Relaxed structures from a DFT study of the Hf vacancy on Hf/Si-terminated C49 HfSi2(001)

They can include metastable forms and reference structures, such as a clean host or a free molecule. Learned potentials proposed many of the starting structures, and made any amorphous part.

A slab (Hf29Si60), relaxed in r2SCAN with the first 45 atoms held:
89
Lattice="9.1402 -7.2948 0 9.1402 7.2948 0 0 0 24" pbc="T T F"
Si 5.484 -3.644 6.5
Si 9.14 -3.644 6.5
Si 12.796 -3.644 6.5
Hf 3.656 -1.543 6.5
Hf 7.312 -1.543 6.5
Hf 10.968 -1.543 6.5
Hf 14.624 -1.543 6.5
Si 1.828 0.776 6.5
Si 5.484 0.776 6.5
Si 9.14 0.776 6.5
Si 12.796 0.776 6.5
Si 16.452 0.776 6.5
Si 7.312 3.651 6.5
Si 10.968 3.651 6.5
Hf 9.14 5.752 6.5
Hf 9.14 -5.752 8.321
Si 7.312 -3.651 8.321
Si 10.968 -3.651 8.321
Si 1.828 -0.776 8.321
Si 5.484 -0.776 8.321
Si 9.14 -0.776 8.321
Si 12.796 -0.776 8.321
Si 16.452 -0.776 8.321
Hf 3.656 1.543 8.321
Hf 7.312 1.543 8.321
Hf 10.968 1.543 8.321
Hf 14.624 1.543 8.321
Si 5.484 3.644 8.321
Si 9.14 3.644 8.321
Si 12.796 3.644 8.321
Si 5.484 -3.644 10.141
Si 9.14 -3.644 10.141
Si 12.796 -3.644 10.141
Hf 3.656 -1.543 10.141
Hf 7.312 -1.543 10.141
Hf 10.968 -1.543 10.141
Hf 14.624 -1.543 10.141
Si 1.828 0.776 10.141
Si 5.484 0.776 10.141
Si 9.14 0.776 10.141
Si 12.796 0.776 10.141
Si 16.452 0.776 10.141
Si 7.312 3.651 10.141
Si 10.968 3.651 10.141
Hf 9.14 5.752 10.141
Hf 9.143 -5.761 11.957
Si 7.311 -3.635 11.989
Si 10.938 -3.638 11.997
Si 5.499 -0.794 11.966
Si 9.134 -0.822 11.967
Si 12.792 -0.821 11.975
Si 1.822 -0.72 11.999
Si 16.447 -0.718 12.018
Hf 3.647 1.516 11.97
Hf 7.31 1.534 11.962
Hf 10.967 1.534 11.966
Hf 14.646 1.52 12.005
Si 12.835 3.648 11.992
Si 5.498 3.668 11.968
Si 9.152 3.677 11.96
Si 9.088 -3.677 13.698
Si 12.81 -3.686 13.651
Si 9.135 0.733 13.747
Hf 3.642 -1.486 13.792
Hf 10.941 -1.522 13.84
Si 5.494 0.716 13.772
Si 12.757 0.699 13.778
Si 7.345 3.682 13.789
Si 10.953 3.68 13.833
Si 5.502 -3.648 13.882
Hf 7.321 -1.512 13.85
Hf 14.613 -1.496 13.86
Si 1.759 0.83 13.873
Si 16.581 0.826 13.911
Hf 9.142 5.836 13.883
Hf 14.553 1.416 15.505
Hf 3.762 1.545 15.514
Hf 7.342 1.523 15.482
Hf 10.92 1.535 15.487
Si 9.119 3.637 15.517
Si 12.777 3.58 15.534
Si 5.71 3.618 15.618
Si 9.16 -0.522 15.737
Si 5.566 -0.537 15.826
Si 12.729 -0.501 15.848
Si 16.448 -0.455 15.817
Si 1.72 -0.382 15.835
Si 12.608 -2.896 15.86
Si 3.622 -1.564 16.658

A slab (Hf29Si60), relaxed in r2SCAN with the first 45 atoms held:
89
Lattice="9.1402 -7.2948 0 9.1402 7.2948 0 0 0 24" pbc="T T F"
Si 5.484 -3.644 6.5
Si 9.14 -3.644 6.5
Si 12.796 -3.644 6.5
Hf 3.656 -1.543 6.5
Hf 7.312 -1.543 6.5
Hf 10.968 -1.543 6.5
Hf 14.624 -1.543 6.5
Si 1.828 0.776 6.5
Si 5.484 0.776 6.5
Si 9.14 0.776 6.5
Si 12.796 0.776 6.5
Si 16.452 0.776 6.5
Si 7.312 3.651 6.5
Si 10.968 3.651 6.5
Hf 9.14 5.752 6.5
Hf 9.14 -5.752 8.321
Si 7.312 -3.651 8.321
Si 10.968 -3.651 8.321
Si 1.828 -0.776 8.321
Si 5.484 -0.776 8.321
Si 9.14 -0.776 8.321
Si 12.796 -0.776 8.321
Si 16.452 -0.776 8.321
Hf 3.656 1.543 8.321
Hf 7.312 1.543 8.321
Hf 10.968 1.543 8.321
Hf 14.624 1.543 8.321
Si 5.484 3.644 8.321
Si 9.14 3.644 8.321
Si 12.796 3.644 8.321
Si 5.484 -3.644 10.141
Si 9.14 -3.644 10.141
Si 12.796 -3.644 10.141
Hf 3.656 -1.543 10.141
Hf 7.312 -1.543 10.141
Hf 10.968 -1.543 10.141
Hf 14.624 -1.543 10.141
Si 1.828 0.776 10.141
Si 5.484 0.776 10.141
Si 9.14 0.776 10.141
Si 12.796 0.776 10.141
Si 16.452 0.776 10.141
Si 7.312 3.651 10.141
Si 10.968 3.651 10.141
Hf 9.14 5.752 10.141
Hf 7.312 1.535 11.944
Hf 9.14 -5.762 11.964
Si 7.312 -3.614 11.959
Si 10.953 -3.628 11.977
Si 1.825 -0.814 11.979
Si 12.799 -0.814 11.98
Si 16.452 -0.836 11.96
Si 5.478 -0.724 12.019
Si 9.146 -0.724 12.019
Hf 3.672 1.509 11.996
Hf 10.952 1.509 11.996
Hf 14.625 1.532 11.964
Si 5.506 3.659 11.989
Si 9.118 3.659 11.989
Si 12.812 3.666 11.976
Si 10.982 3.624 13.649
Si 12.78 -3.672 13.65
Si 16.452 0.708 13.747
Si 7.312 3.604 13.688
Si 5.511 -3.607 13.791
Si 9.113 -3.606 13.792
Hf 14.646 -1.52 13.842
Si 1.797 0.709 13.783
Si 12.828 0.711 13.784
Hf 9.118 5.775 13.841
Hf 3.644 -1.494 13.865
Hf 10.98 -1.493 13.865
Hf 7.312 -1.439 13.894
Si 5.595 0.824 13.905
Si 9.028 0.825 13.904
Hf 9.085 -5.754 15.485
Si 7.312 -3.634 15.526
Hf 3.571 1.529 15.512
Hf 11.052 1.531 15.512
Hf 14.68 1.542 15.486
Si 10.687 -3.648 15.677
Si 13.082 3.649 15.678
Si 1.774 -0.482 15.849
Si 16.452 -0.536 15.753
Si 5.45 -0.395 15.842
Si 9.173 -0.392 15.841
Si 12.932 -2.884 15.869
Si 12.85 -0.48 15.85
Si 10.833 4.408 15.869

A slab (Hf29Si60), relaxed in r2SCAN with the first 45 atoms held:
89
Lattice="9.1402 -7.2948 0 9.1402 7.2948 0 0 0 24" pbc="T T F"
Si 5.484 -3.644 6.5
Si 9.14 -3.644 6.5
Si 12.796 -3.644 6.5
Hf 3.656 -1.543 6.5
Hf 7.312 -1.543 6.5
Hf 10.968 -1.543 6.5
Hf 14.624 -1.543 6.5
Si 1.828 0.776 6.5
Si 5.484 0.776 6.5
Si 9.14 0.776 6.5
Si 12.796 0.776 6.5
Si 16.452 0.776 6.5
Si 7.312 3.651 6.5
Si 10.968 3.651 6.5
Hf 9.14 5.752 6.5
Hf 9.14 -5.752 8.321
Si 7.312 -3.651 8.321
Si 10.968 -3.651 8.321
Si 1.828 -0.776 8.321
Si 5.484 -0.776 8.321
Si 9.14 -0.776 8.321
Si 12.796 -0.776 8.321
Si 16.452 -0.776 8.321
Hf 3.656 1.543 8.321
Hf 7.312 1.543 8.321
Hf 10.968 1.543 8.321
Hf 14.624 1.543 8.321
Si 5.484 3.644 8.321
Si 9.14 3.644 8.321
Si 12.796 3.644 8.321
Si 5.484 -3.644 10.141
Si 9.14 -3.644 10.141
Si 12.796 -3.644 10.141
Hf 3.656 -1.543 10.141
Hf 7.312 -1.543 10.141
Hf 10.968 -1.543 10.141
Hf 14.624 -1.543 10.141
Si 1.828 0.776 10.141
Si 5.484 0.776 10.141
Si 9.14 0.776 10.141
Si 12.796 0.776 10.141
Si 16.452 0.776 10.141
Si 7.312 3.651 10.141
Si 10.968 3.651 10.141
Hf 9.14 5.752 10.141
Si 7.315 -3.624 11.947
Hf 9.142 -5.759 11.961
Si 10.948 -3.618 11.965
Si 1.826 -0.8 11.975
Si 9.144 -0.79 11.966
Si 12.794 -0.797 11.978
Si 16.455 -0.807 11.964
Si 5.477 -0.729 12.007
Hf 3.675 1.528 12.006
Hf 7.293 1.522 11.978
Hf 10.972 1.532 11.97
Hf 14.626 1.53 11.963
Si 5.522 3.657 12.031
Si 9.105 3.662 12.006
Si 12.818 3.668 11.966
Si 12.761 -3.617 13.628
Si 10.993 3.643 13.645
Si 16.456 0.73 13.749
Si 5.528 -3.601 13.793
Si 9.1 -3.601 13.793
Hf 3.632 -1.512 13.845
Hf 7.342 -1.457 13.821
Hf 14.622 -1.478 13.84
Si 1.801 0.733 13.776
Si 12.82 0.74 13.778
Si 9.193 0.76 13.763
Si 7.326 3.694 13.778
Hf 9.149 5.804 13.849
Hf 10.953 -1.477 13.854
Si 5.396 0.574 14.04
Si 7.245 1.628 15.01
Hf 9.099 -5.735 15.481
Si 7.303 -3.595 15.527
Hf 14.678 1.546 15.484
Hf 11.077 1.622 15.5
Hf 3.478 1.714 15.485
Si 13.066 3.645 15.643
Si 10.677 -3.618 15.664
Si 16.464 -0.524 15.748
Si 12.801 -0.449 15.845
Si 12.948 -2.842 15.858
Si 1.858 -0.434 15.854
Si 8.88 -0.067 15.918
Si 10.829 4.448 15.866

A slab (Hf29Si60), relaxed in r2SCAN with the first 45 atoms held:
89
Lattice="9.1402 -7.2948 0 9.1402 7.2948 0 0 0 24" pbc="T T F"
Si 5.484 -3.644 6.5
Si 9.14 -3.644 6.5
Si 12.796 -3.644 6.5
Hf 3.656 -1.543 6.5
Hf 7.312 -1.543 6.5
Hf 10.968 -1.543 6.5
Hf 14.624 -1.543 6.5
Si 1.828 0.776 6.5
Si 5.484 0.776 6.5
Si 9.14 0.776 6.5
Si 12.796 0.776 6.5
Si 16.452 0.776 6.5
Si 7.312 3.651 6.5
Si 10.968 3.651 6.5
Hf 9.14 5.752 6.5
Hf 9.14 -5.752 8.321
Si 7.312 -3.651 8.321
Si 10.968 -3.651 8.321
Si 1.828 -0.776 8.321
Si 5.484 -0.776 8.321
Si 9.14 -0.776 8.321
Si 12.796 -0.776 8.321
Si 16.452 -0.776 8.321
Hf 3.656 1.543 8.321
Hf 7.312 1.543 8.321
Hf 10.968 1.543 8.321
Hf 14.624 1.543 8.321
Si 5.484 3.644 8.321
Si 9.14 3.644 8.321
Si 12.796 3.644 8.321
Si 5.484 -3.644 10.141
Si 9.14 -3.644 10.141
Si 12.796 -3.644 10.141
Hf 3.656 -1.543 10.141
Hf 7.312 -1.543 10.141
Hf 10.968 -1.543 10.141
Hf 14.624 -1.543 10.141
Si 1.828 0.776 10.141
Si 5.484 0.776 10.141
Si 9.14 0.776 10.141
Si 12.796 0.776 10.141
Si 16.452 0.776 10.141
Si 7.312 3.651 10.141
Si 10.968 3.651 10.141
Hf 9.14 5.752 10.141
Hf 3.652 1.54 11.919
Hf 9.166 -5.78 11.983
Si 7.345 -3.64 12.003
Si 10.961 -3.642 11.981
Si 9.14 -0.794 11.978
Si 12.782 -0.783 11.97
Si 16.467 -0.789 11.962
Si 1.841 -0.712 12.018
Si 5.481 -0.734 12.008
Hf 7.289 1.532 11.984
Hf 10.967 1.533 11.965
Hf 14.618 1.531 11.951
Si 5.45 3.657 11.972
Si 9.142 3.663 11.959
Si 12.802 3.664 11.973
Si 12.811 -3.697 13.824
Hf 10.974 -1.513 13.833
Hf 14.629 -1.505 13.778
Si 9.138 0.747 13.773
Si 16.419 0.73 13.767
Si 12.805 0.757 13.779
Si 7.328 3.665 13.834
Hf 9.154 5.809 13.839
Si 9.159 -3.659 13.861
Si 5.477 -3.641 13.861
Hf 3.661 -1.471 13.896
Hf 7.308 -1.496 13.853
Si 5.343 0.814 13.867
Si 1.969 0.871 13.89
Si 10.964 3.672 13.88
Hf 9.066 -5.858 15.501
Si 7.309 -3.701 15.518
Hf 7.303 1.481 15.518
Hf 10.96 1.493 15.512
Hf 14.622 1.511 15.523
Si 5.473 3.534 15.467
Si 9.143 3.621 15.529
Si 12.801 3.573 15.532
Si 9.12 -0.543 15.732
Si 12.74 -0.561 15.781
Si 16.525 -0.596 15.792
Si 1.911 -0.371 15.817
Si 5.398 -0.426 15.809
Si 14.632 -1.686 16.677

A slab (Hf29Si60), relaxed in r2SCAN with the first 45 atoms held:
89
Lattice="9.1402 -7.2948 0 9.1402 7.2948 0 0 0 24" pbc="T T F"
Si 5.484 -3.644 6.5
Si 9.14 -3.644 6.5
Si 12.796 -3.644 6.5
Hf 3.656 -1.543 6.5
Hf 7.312 -1.543 6.5
Hf 10.968 -1.543 6.5
Hf 14.624 -1.543 6.5
Si 1.828 0.776 6.5
Si 5.484 0.776 6.5
Si 9.14 0.776 6.5
Si 12.796 0.776 6.5
Si 16.452 0.776 6.5
Si 7.312 3.651 6.5
Si 10.968 3.651 6.5
Hf 9.14 5.752 6.5
Hf 9.14 -5.752 8.321
Si 7.312 -3.651 8.321
Si 10.968 -3.651 8.321
Si 1.828 -0.776 8.321
Si 5.484 -0.776 8.321
Si 9.14 -0.776 8.321
Si 12.796 -0.776 8.321
Si 16.452 -0.776 8.321
Hf 3.656 1.543 8.321
Hf 7.312 1.543 8.321
Hf 10.968 1.543 8.321
Hf 14.624 1.543 8.321
Si 5.484 3.644 8.321
Si 9.14 3.644 8.321
Si 12.796 3.644 8.321
Si 5.484 -3.644 10.141
Si 9.14 -3.644 10.141
Si 12.796 -3.644 10.141
Hf 3.656 -1.543 10.141
Hf 7.312 -1.543 10.141
Hf 10.968 -1.543 10.141
Hf 14.624 -1.543 10.141
Si 1.828 0.776 10.141
Si 5.484 0.776 10.141
Si 9.14 0.776 10.141
Si 12.796 0.776 10.141
Si 16.452 0.776 10.141
Si 7.312 3.651 10.141
Si 10.968 3.651 10.141
Hf 9.14 5.752 10.141
Hf 7.311 1.527 11.92
Hf 9.135 -5.757 11.961
Si 7.301 -3.616 11.965
Si 10.948 -3.618 11.971
Si 1.823 -0.806 11.973
Si 12.801 -0.797 11.989
Si 16.462 -0.811 11.973
Si 5.483 -0.719 12.015
Si 9.142 -0.71 12.023
Hf 3.673 1.517 11.989
Hf 10.953 1.519 11.976
Hf 14.62 1.531 11.968
Si 5.505 3.657 11.982
Si 9.124 3.654 11.979
Si 12.798 3.655 11.967
Si 12.785 -3.661 13.635
Si 9.107 -3.615 13.793
Hf 3.653 -1.476 13.846
Hf 14.645 -1.515 13.832
Si 1.801 0.725 13.761
Si 12.795 0.741 13.797
Si 16.443 0.733 13.763
Si 7.376 3.574 13.789
Si 11.008 3.641 13.833
Si 5.479 -3.611 13.862
Hf 10.972 -1.497 13.859
Hf 7.303 -1.438 13.895
Si 5.601 0.85 13.89
Si 8.984 0.873 13.916
Hf 9.139 5.772 13.903
Hf 9.107 -5.775 15.494
Si 7.326 -3.663 15.524
Hf 3.569 1.536 15.498
Hf 14.649 1.533 15.502
Si 9.216 3.529 15.48
Si 12.815 3.618 15.54
Hf 10.964 1.486 15.55
Si 10.705 -3.647 15.662
Si 1.827 -0.517 15.75
Si 12.958 -2.883 15.85
Si 9.114 -0.482 15.801
Si 12.843 -0.486 15.845
Si 16.429 -0.534 15.75
Si 5.483 -0.342 15.834

A slab (Hf29Si60), relaxed in r2SCAN with the first 45 atoms held:
89
Lattice="9.1402 -7.2948 0 9.1402 7.2948 0 0 0 24" pbc="T T F"
Si 5.484 -3.644 6.5
Si 9.14 -3.644 6.5
Si 12.796 -3.644 6.5
Hf 3.656 -1.543 6.5
Hf 7.312 -1.543 6.5
Hf 10.968 -1.543 6.5
Hf 14.624 -1.543 6.5
Si 1.828 0.776 6.5
Si 5.484 0.776 6.5
Si 9.14 0.776 6.5
Si 12.796 0.776 6.5
Si 16.452 0.776 6.5
Si 7.312 3.651 6.5
Si 10.968 3.651 6.5
Hf 9.14 5.752 6.5
Hf 9.14 -5.752 8.321
Si 7.312 -3.651 8.321
Si 10.968 -3.651 8.321
Si 1.828 -0.776 8.321
Si 5.484 -0.776 8.321
Si 9.14 -0.776 8.321
Si 12.796 -0.776 8.321
Si 16.452 -0.776 8.321
Hf 3.656 1.543 8.321
Hf 7.312 1.543 8.321
Hf 10.968 1.543 8.321
Hf 14.624 1.543 8.321
Si 5.484 3.644 8.321
Si 9.14 3.644 8.321
Si 12.796 3.644 8.321
Si 5.484 -3.644 10.141
Si 9.14 -3.644 10.141
Si 12.796 -3.644 10.141
Hf 3.656 -1.543 10.141
Hf 7.312 -1.543 10.141
Hf 10.968 -1.543 10.141
Hf 14.624 -1.543 10.141
Si 1.828 0.776 10.141
Si 5.484 0.776 10.141
Si 9.14 0.776 10.141
Si 12.796 0.776 10.141
Si 16.452 0.776 10.141
Si 7.312 3.651 10.141
Si 10.968 3.651 10.141
Hf 9.14 5.752 10.141
Hf 3.659 1.537 11.929
Hf 9.166 -5.763 11.989
Si 7.289 -3.623 11.951
Si 10.975 -3.629 11.979
Si 9.128 -0.819 11.953
Si 12.824 -0.807 11.965
Si 16.466 -0.811 11.972
Si 1.826 -0.719 12.025
Si 5.458 -0.714 12.014
Hf 7.289 1.51 11.986
Hf 10.971 1.523 11.954
Hf 14.631 1.533 11.958
Si 5.508 3.661 11.998
Si 9.106 3.651 12.013
Si 12.784 3.668 11.976
Si 12.822 -3.695 13.673
Si 9.092 -3.642 13.742
Si 5.446 -3.62 13.831
Hf 7.271 -1.479 13.825
Hf 10.982 -1.492 13.764
Hf 14.645 -1.502 13.845
Si 9.184 0.671 13.776
Si 12.803 0.744 13.764
Si 16.447 0.732 13.759
Hf 3.634 -1.47 13.901
Si 1.95 0.849 13.893
Si 5.35 0.849 13.898
Si 7.31 3.609 13.89
Si 10.964 3.649 13.871
Hf 9.143 5.794 13.876
Hf 9.077 -5.75 15.52
Si 7.249 -3.644 15.504
Hf 7.415 1.347 15.512
Hf 10.982 1.496 15.502
Hf 14.629 1.519 15.493
Si 9.131 3.573 15.538
Si 12.803 3.585 15.533
Si 12.493 -2.883 15.833
Si 9.236 -0.652 15.811
Si 12.801 -0.53 15.795
Si 16.466 -0.507 15.752
Si 5.405 -0.41 15.814
Si 1.874 -0.329 15.848
Si 10.046 -3.043 15.897

A slab (Hf29Si60), relaxed in r2SCAN with the first 45 atoms held:
89
Lattice="9.1402 -7.2948 0 9.1402 7.2948 0 0 0 24" pbc="T T F"
Si 5.484 -3.644 6.5
Si 9.14 -3.644 6.5
Si 12.796 -3.644 6.5
Hf 3.656 -1.543 6.5
Hf 7.312 -1.543 6.5
Hf 10.968 -1.543 6.5
Hf 14.624 -1.543 6.5
Si 1.828 0.776 6.5
Si 5.484 0.776 6.5
Si 9.14 0.776 6.5
Si 12.796 0.776 6.5
Si 16.452 0.776 6.5
Si 7.312 3.651 6.5
Si 10.968 3.651 6.5
Hf 9.14 5.752 6.5
Hf 9.14 -5.752 8.321
Si 7.312 -3.651 8.321
Si 10.968 -3.651 8.321
Si 1.828 -0.776 8.321
Si 5.484 -0.776 8.321
Si 9.14 -0.776 8.321
Si 12.796 -0.776 8.321
Si 16.452 -0.776 8.321
Hf 3.656 1.543 8.321
Hf 7.312 1.543 8.321
Hf 10.968 1.543 8.321
Hf 14.624 1.543 8.321
Si 5.484 3.644 8.321
Si 9.14 3.644 8.321
Si 12.796 3.644 8.321
Si 5.484 -3.644 10.141
Si 9.14 -3.644 10.141
Si 12.796 -3.644 10.141
Hf 3.656 -1.543 10.141
Hf 7.312 -1.543 10.141
Hf 10.968 -1.543 10.141
Hf 14.624 -1.543 10.141
Si 1.828 0.776 10.141
Si 5.484 0.776 10.141
Si 9.14 0.776 10.141
Si 12.796 0.776 10.141
Si 16.452 0.776 10.141
Si 7.312 3.651 10.141
Si 10.968 3.651 10.141
Hf 9.14 5.752 10.141
Hf 3.656 1.531 11.906
Hf 9.157 -5.775 11.971
Si 7.307 -3.63 11.959
Si 10.976 -3.639 11.958
Si 9.144 -0.795 11.983
Si 12.796 -0.792 11.983
Si 16.448 -0.795 11.983
Si 1.834 -0.701 12.022
Si 5.478 -0.701 12.022
Hf 7.296 1.52 11.971
Hf 10.965 1.526 11.968
Hf 14.628 1.526 11.968
Si 5.476 3.656 11.958
Si 9.145 3.665 11.959
Si 12.796 3.674 11.97
Si 9.122 -3.648 13.823
Hf 7.301 -1.481 13.843
Si 9.132 0.746 13.781
Si 16.46 0.746 13.781
Si 12.796 0.771 13.776
Si 7.33 3.647 13.823
Hf 9.151 5.814 13.843
Si 12.796 -3.767 13.92
Si 5.483 -3.623 13.872
Hf 3.656 -1.451 13.894
Hf 10.985 -1.524 13.877
Hf 14.607 -1.523 13.877
Si 1.99 0.911 13.899
Si 5.322 0.911 13.899
Si 10.969 3.672 13.872
Hf 9.143 -5.81 15.538
Si 7.31 -3.678 15.524
Si 10.869 -3.729 15.513
Hf 7.309 1.484 15.538
Hf 10.964 1.5 15.513
Hf 14.629 1.5 15.513
Si 5.583 3.566 15.513
Si 9.143 3.616 15.524
Si 12.796 3.585 15.529
Si 9.135 -0.549 15.748
Si 12.796 -0.523 15.741
Si 16.458 -0.55 15.748
Si 1.913 -0.413 15.8
Si 5.399 -0.413 15.8

A slab (Hf29Si60), relaxed in r2SCAN with the first 45 atoms held:
89
Lattice="9.1402 -7.2948 0 9.1402 7.2948 0 0 0 24" pbc="T T F"
Si 5.484 -3.644 6.5
Si 9.14 -3.644 6.5
Si 12.796 -3.644 6.5
Hf 3.656 -1.543 6.5
Hf 7.312 -1.543 6.5
Hf 10.968 -1.543 6.5
Hf 14.624 -1.543 6.5
Si 1.828 0.776 6.5
Si 5.484 0.776 6.5
Si 9.14 0.776 6.5
Si 12.796 0.776 6.5
Si 16.452 0.776 6.5
Si 7.312 3.651 6.5
Si 10.968 3.651 6.5
Hf 9.14 5.752 6.5
Hf 9.14 -5.752 8.321
Si 7.312 -3.651 8.321
Si 10.968 -3.651 8.321
Si 1.828 -0.776 8.321
Si 5.484 -0.776 8.321
Si 9.14 -0.776 8.321
Si 12.796 -0.776 8.321
Si 16.452 -0.776 8.321
Hf 3.656 1.543 8.321
Hf 7.312 1.543 8.321
Hf 10.968 1.543 8.321
Hf 14.624 1.543 8.321
Si 5.484 3.644 8.321
Si 9.14 3.644 8.321
Si 12.796 3.644 8.321
Si 5.484 -3.644 10.141
Si 9.14 -3.644 10.141
Si 12.796 -3.644 10.141
Hf 3.656 -1.543 10.141
Hf 7.312 -1.543 10.141
Hf 10.968 -1.543 10.141
Hf 14.624 -1.543 10.141
Si 1.828 0.776 10.141
Si 5.484 0.776 10.141
Si 9.14 0.776 10.141
Si 12.796 0.776 10.141
Si 16.452 0.776 10.141
Si 7.312 3.651 10.141
Si 10.968 3.651 10.141
Hf 9.14 5.752 10.141
Si 7.303 -3.65 11.927
Si 10.919 -3.641 11.926
Si 9.123 -0.772 11.944
Hf 9.165 -5.775 11.983
Si 5.47 -0.757 11.994
Si 12.803 -0.805 11.961
Si 16.459 -0.823 11.961
Si 1.834 -0.71 11.999
Hf 3.711 1.527 12.023
Hf 10.956 1.513 11.959
Hf 14.626 1.519 11.957
Si 5.54 3.697 12.022
Si 9.123 3.665 11.978
Si 12.8 3.651 11.957
Hf 7.26 1.524 12.054
Si 12.659 -3.52 13.54
Si 10.964 3.6 13.638
Si 16.466 0.731 13.743
Si 9.114 -3.653 13.751
Si 5.494 -3.636 13.785
Hf 3.577 -1.58 13.837
Hf 7.333 -1.537 13.771
Hf 10.937 -1.476 13.77
Hf 14.62 -1.425 13.844
Si 9.205 0.71 13.824
Si 12.801 0.754 13.757
Si 7.453 3.83 13.78
Hf 9.189 5.847 13.808
Si 1.96 0.788 13.928
Si 5.376 0.378 14.069
Hf 5.469 2.802 14.89
Si 7.402 0.923 15.287
Hf 9.078 -5.73 15.504
Si 7.266 -3.628 15.509
Hf 14.669 1.531 15.485
Hf 11.04 1.569 15.503
Si 12.996 3.589 15.616
Si 16.497 -0.518 15.737
Si 12.652 -2.818 15.821
Si 12.785 -0.447 15.815
Si 10.761 4.455 15.829
Si 10.209 -3.184 15.885
Si 9.256 -0.663 15.885
Si 1.824 -0.416 15.907

A slab (Hf29Si60), relaxed in r2SCAN with the first 45 atoms held:
89
Lattice="9.1402 -7.2948 0 9.1402 7.2948 0 0 0 24" pbc="T T F"
Si 5.484 -3.644 6.5
Si 9.14 -3.644 6.5
Si 12.796 -3.644 6.5
Hf 3.656 -1.543 6.5
Hf 7.312 -1.543 6.5
Hf 10.968 -1.543 6.5
Hf 14.624 -1.543 6.5
Si 1.828 0.776 6.5
Si 5.484 0.776 6.5
Si 9.14 0.776 6.5
Si 12.796 0.776 6.5
Si 16.452 0.776 6.5
Si 7.312 3.651 6.5
Si 10.968 3.651 6.5
Hf 9.14 5.752 6.5
Hf 9.14 -5.752 8.321
Si 7.312 -3.651 8.321
Si 10.968 -3.651 8.321
Si 1.828 -0.776 8.321
Si 5.484 -0.776 8.321
Si 9.14 -0.776 8.321
Si 12.796 -0.776 8.321
Si 16.452 -0.776 8.321
Hf 3.656 1.543 8.321
Hf 7.312 1.543 8.321
Hf 10.968 1.543 8.321
Hf 14.624 1.543 8.321
Si 5.484 3.644 8.321
Si 9.14 3.644 8.321
Si 12.796 3.644 8.321
Si 5.484 -3.644 10.141
Si 9.14 -3.644 10.141
Si 12.796 -3.644 10.141
Hf 3.656 -1.543 10.141
Hf 7.312 -1.543 10.141
Hf 10.968 -1.543 10.141
Hf 14.624 -1.543 10.141
Si 1.828 0.776 10.141
Si 5.484 0.776 10.141
Si 9.14 0.776 10.141
Si 12.796 0.776 10.141
Si 16.452 0.776 10.141
Si 7.312 3.651 10.141
Si 10.968 3.651 10.141
Hf 9.14 5.752 10.141
Si 7.287 -3.643 11.936
Si 10.903 -3.628 11.918
Si 12.794 3.629 11.938
Hf 9.149 -5.758 11.963
Si 1.837 -0.759 11.958
Si 5.475 -0.762 11.972
Si 12.819 -0.79 11.966
Si 16.479 -0.796 11.97
Si 9.13 -0.708 11.975
Hf 3.692 1.521 12.048
Hf 7.253 1.521 12.044
Hf 10.948 1.513 11.967
Hf 14.626 1.514 11.96
Si 5.541 3.685 11.982
Si 9.138 3.653 11.969
Si 12.678 -3.424 13.473
Si 9.116 -3.652 13.737
Hf 10.953 -1.448 13.749
Si 5.464 -3.637 13.832
Hf 3.613 -1.554 13.787
Hf 7.346 -1.562 13.765
Hf 14.656 -1.434 13.842
Si 1.776 0.747 13.806
Si 12.786 0.769 13.767
Si 16.462 0.765 13.753
Si 10.99 3.61 13.811
Si 7.545 3.777 13.863
Hf 9.221 5.822 13.851
Si 5.54 0.377 14.033
Si 9.018 0.692 13.972
Hf 5.404 2.827 14.807
Si 3.582 0.956 15.285
Hf 9.073 -5.699 15.521
Si 7.274 -3.637 15.501
Hf 10.965 1.496 15.531
Hf 14.638 1.529 15.495
Si 12.811 3.606 15.519
Si 9.311 3.656 15.573
Si 16.493 -0.49 15.741
Si 12.601 -2.849 15.791
Si 12.794 -0.478 15.798
Si 10.14 -3.067 15.882
Si 9.219 -0.722 15.881
Si 1.817 -0.543 15.854
